Relaxed structures: Fm-3m TbTe(100) on F-43m GaAs(110)

6 cells of TbTe(100) on 5 of GaAs(110), with [01-3] along [1-11]; the film is strained by +2.8% and −3.1% in the plane and +0.3% along its normal. The learned potential PET-MAD placed the film on the substrate, for up to three pairs of terminations. DFT then relaxed up to 6 Å on each side of the interface, with the rest of the substrate held and the rest of the film rigid, and the same atoms of each slab alone.

The strained slab of Fm-3m TbTe(100) alone (24 Tb and 24 Te atoms), relaxed in r2SCAN+rVV10:
48
Lattice="-7.9899 5.6497 0 -3.9949 -11.2994 0 0 0 23.04" pbc="T T F"
Te -4.072 -6.587 6.494
Te -10.067 -4.702 6.494
Te -6.069 -2.82 6.489
Te -2.072 -0.937 6.496
Te -8.068 0.948 6.493
Te -4.072 2.83 6.491
Tb -5.075 -9.409 7.198
Tb -7.07 -5.643 7.2
Tb -3.076 -3.761 7.198
Tb -9.063 -1.878 7.199
Tb -5.071 0.004 7.2
Tb -7.062 3.771 7.198
Tb -4.073 -6.585 9.603
Tb -10.057 -4.705 9.604
Tb -6.07 -2.819 9.599
Tb -2.08 -0.935 9.604
Tb -8.066 0.945 9.602
Tb -4.073 2.83 9.602
Te -5.069 -9.411 10.205
Te -7.066 -5.645 10.208
Te -3.073 -3.761 10.206
Te -9.067 -1.878 10.207
Te -5.073 0.006 10.208
Te -7.071 3.773 10.205
Te -4.083 -6.581 12.903
Te -10.075 -4.698 12.903
Te -6.08 -2.815 12.903
Te -2.085 -0.932 12.903
Te -8.078 0.952 12.903
Te -4.083 2.835 12.903
Tb -5.076 -9.41 13.401
Tb -7.074 -5.644 13.401
Tb -3.079 -3.76 13.401
Tb -9.071 -1.877 13.401
Tb -5.076 0.006 13.401
Tb -7.074 3.773 13.401
Tb -4.077 -6.581 15.848
Tb -10.069 -4.698 15.848
Tb -6.074 -2.814 15.848
Tb -2.079 -0.931 15.848
Tb -8.072 0.952 15.848
Tb -4.077 2.835 15.848
Te -5.077 -9.406 16.512
Te -7.074 -5.639 16.512
Te -3.079 -3.756 16.512
Te -9.072 -1.873 16.512
Te -5.077 0.01 16.512
Te -7.074 3.777 16.512
